Relaxed structures: Pnma CaSnO3(100) on F-43m SiGe(110)

1 cell of CaSnO3(100) on 2 of SiGe(110), with [001] along [001]; the film is strained by +0.4% and −0.8% in the plane and +0.2% along its normal. The learned potential PET-MAD placed the film on the substrate, for up to three pairs of terminations. DFT then relaxed up to 6 Å on each side of the interface, with the rest of the substrate held and the rest of the film rigid, and the same atoms of each slab alone.

The interface (14 Ca, 24 Ge, 4 H, 42 O, 24 Si and 14 Sn atoms), relaxed in r2SCAN+rVV10:
122
Lattice="0 5.5305 0 -7.8213 0 0 0 0 57.6" pbc="T T F"
H -7.807 0.519 7.219
H -3.897 0.519 7.219
H -5.859 3.64 7.189
H -1.949 3.64 7.189
Si -7.814 1.399 8.427
Si -3.903 1.399 8.427
Ge -5.858 2.748 8.442
Ge -1.948 2.748 8.442
Ge -7.814 0.002 10.362
Ge -3.903 0.002 10.362
Si -5.86 4.153 10.361
Si -1.95 4.153 10.361
Si -7.819 1.384 12.314
Si -3.908 1.384 12.314
Ge -5.862 2.767 12.316
Ge -1.952 2.767 12.316
Ge -3.911 0 14.27
Ge 0 0 14.27
Si -5.866 4.148 14.27
Si -1.955 4.148 14.27
Si -3.911 1.383 16.225
Si 0 1.383 16.225
Ge -5.866 2.765 16.225
Ge -1.955 2.765 16.225
Ge -3.911 0 18.181
Ge 0 0 18.181
Si -5.866 4.148 18.181
Si -1.955 4.148 18.181
Si -3.911 1.383 20.136
Si 0 1.383 20.136
Ge -5.866 2.765 20.136
Ge -1.955 2.765 20.136
Ge -3.911 0 22.091
Ge 0 0 22.091
Si -5.866 4.148 22.091
Si -1.955 4.148 22.091
Si -3.911 1.383 24.047
Si 0 1.383 24.047
Ge -5.866 2.765 24.047
Ge -1.955 2.765 24.047
Si -1.963 4.12 26.018
Si -5.866 4.179 25.98
Ge -3.889 5.524 25.994
Ge -0.027 5.529 26.018
Si -0.015 1.45 27.942
Ge -5.85 2.72 27.852
Si -3.912 1.356 27.954
Ge -1.995 2.814 28.034
Si -5.833 4.012 29.804
Ge -7.708 5.505 29.807
Ge -4.073 0.069 29.948
Si -1.964 4.319 29.949
O -5.878 3.211 31.262
O -1.785 3.53 31.371
O -7.342 0.598 31.581
Sn -5.547 1.308 32.228
Sn -1.878 1.325 32.254
Ca -3.754 4.073 32.525
Ca -7.679 3.984 32.742
O -3.772 1.936 32.871
O -5.399 5.217 33.563
O -2.233 5.242 33.704
O -6.242 2.416 33.923
O -1.318 2.436 33.999
Ca -3.75 1.151 35.003
O -7.68 4.63 35.03
Sn -5.755 4.011 35.226
Sn -1.803 4.017 35.254
O -3.796 3.448 35.403
Ca -7.676 1.347 35.489
O -5.313 0.135 36.386
O -2.264 0.113 36.438
O -6.16 2.904 36.922
O -1.403 2.903 36.923
O -7.692 0.652 37.846
Ca -3.781 4.073 37.763
Sn -5.737 1.233 38.07
Sn -1.827 1.234 38.07
O -3.784 1.816 38.294
Ca -7.693 3.925 38.376
O -5.317 5.092 39.214
O -2.251 5.095 39.217
O -6.163 2.33 39.768
O -1.407 2.328 39.771
Ca -3.782 1.158 40.61
O -7.694 4.582 40.695
Sn -5.738 3.999 40.916
Sn -1.827 3.998 40.918
O -3.781 3.416 41.139
Ca -7.691 1.31 41.224
O -5.312 0.136 42.064
O -2.252 0.138 42.065
O -6.16 2.904 42.616
O -1.403 2.903 42.617
O -7.692 0.652 43.54
Ca -3.781 4.073 43.457
Sn -5.737 1.233 43.764
Sn -1.827 1.234 43.764
O -3.784 1.816 43.988
Ca -7.693 3.925 44.07
O -5.317 5.092 44.908
O -2.251 5.095 44.911
O -6.165 2.358 45.455
O -1.407 2.355 45.46
Ca -3.782 1.193 46.236
O -7.696 4.564 46.463
Sn -5.719 4.006 46.634
Sn -1.849 4.005 46.635
Ca -7.692 1.332 46.904
O -3.784 3.425 46.886
O -5.357 0.248 47.595
O -2.215 0.245 47.602
O -6.124 2.964 48.401
O -1.45 2.967 48.409
O -7.693 0.962 49.299
Sn -5.645 1.193 49.35
Sn -1.92 1.194 49.355
Ca -3.779 4.111 49.38
O -3.784 1.91 49.759
Ca -7.695 4.231 49.766
O -5.595 5.073 50.395
O -1.969 5.078 50.406

The strained slab of Pnma CaSnO3(100) alone (14 Ca, 42 O and 14 Sn atoms), relaxed in r2SCAN+rVV10:
70
Lattice="0 5.5305 0 -7.8213 0 0 0 0 32" pbc="T T F"
O -5.888 2.927 6.521
O -1.697 2.93 6.528
Ca -3.793 3.781 7.138
O -7.705 0.583 7.171
Ca -7.7 3.901 7.526
Sn -5.839 1.283 7.567
Sn -1.749 1.283 7.57
O -3.794 1.503 7.606
O -5.369 5.041 8.511
O -2.225 5.043 8.516
O -6.129 2.223 9.321
O -1.467 2.219 9.327
Ca -3.792 1.137 10.009
O -7.706 4.577 10.025
Sn -5.771 3.998 10.281
Sn -1.819 3.998 10.281
O -3.795 3.442 10.454
Ca -7.705 1.283 10.685
O -5.327 0.117 11.457
O -2.264 0.114 11.461
O -6.173 2.909 12.005
O -1.416 2.907 12.007
Ca -3.793 4.078 12.846
O -7.705 0.657 12.929
Sn -5.75 1.238 13.153
Sn -1.84 1.239 13.154
O -3.797 1.821 13.377
Ca -7.706 3.93 13.46
O -5.33 5.097 14.298
O -2.264 5.099 14.3
O -6.176 2.335 14.852
O -1.419 2.333 14.855
Ca -3.795 1.163 15.694
O -7.707 4.587 15.778
Sn -5.751 4.004 16
Sn -1.84 4.003 16.001
O -3.794 3.421 16.222
Ca -7.704 1.315 16.308
O -5.325 0.141 17.148
O -2.265 0.143 17.148
O -6.173 2.909 17.7
O -1.416 2.907 17.701
Ca -3.793 4.078 18.54
O -7.705 0.657 18.623
Sn -5.75 1.238 18.847
Sn -1.84 1.239 18.848
O -3.797 1.821 19.071
Ca -7.706 3.93 19.154
O -5.33 5.097 19.992
O -2.264 5.099 19.994
O -6.178 2.363 20.538
O -1.419 2.36 20.544
Ca -3.795 1.198 21.32
O -7.708 4.569 21.546
Sn -5.732 4.011 21.717
Sn -1.862 4.01 21.719
Ca -7.705 1.337 21.988
O -3.797 3.429 21.97
O -2.228 0.25 22.686
O -5.37 0.253 22.679
O -6.137 2.969 23.484
O -1.463 2.972 23.493
O -7.705 0.967 24.383
Sn -5.658 1.198 24.434
Sn -1.933 1.199 24.438
Ca -3.792 4.116 24.463
O -3.797 1.915 24.842
Ca -7.708 4.236 24.849
O -5.608 5.078 25.479
O -1.982 5.083 25.49
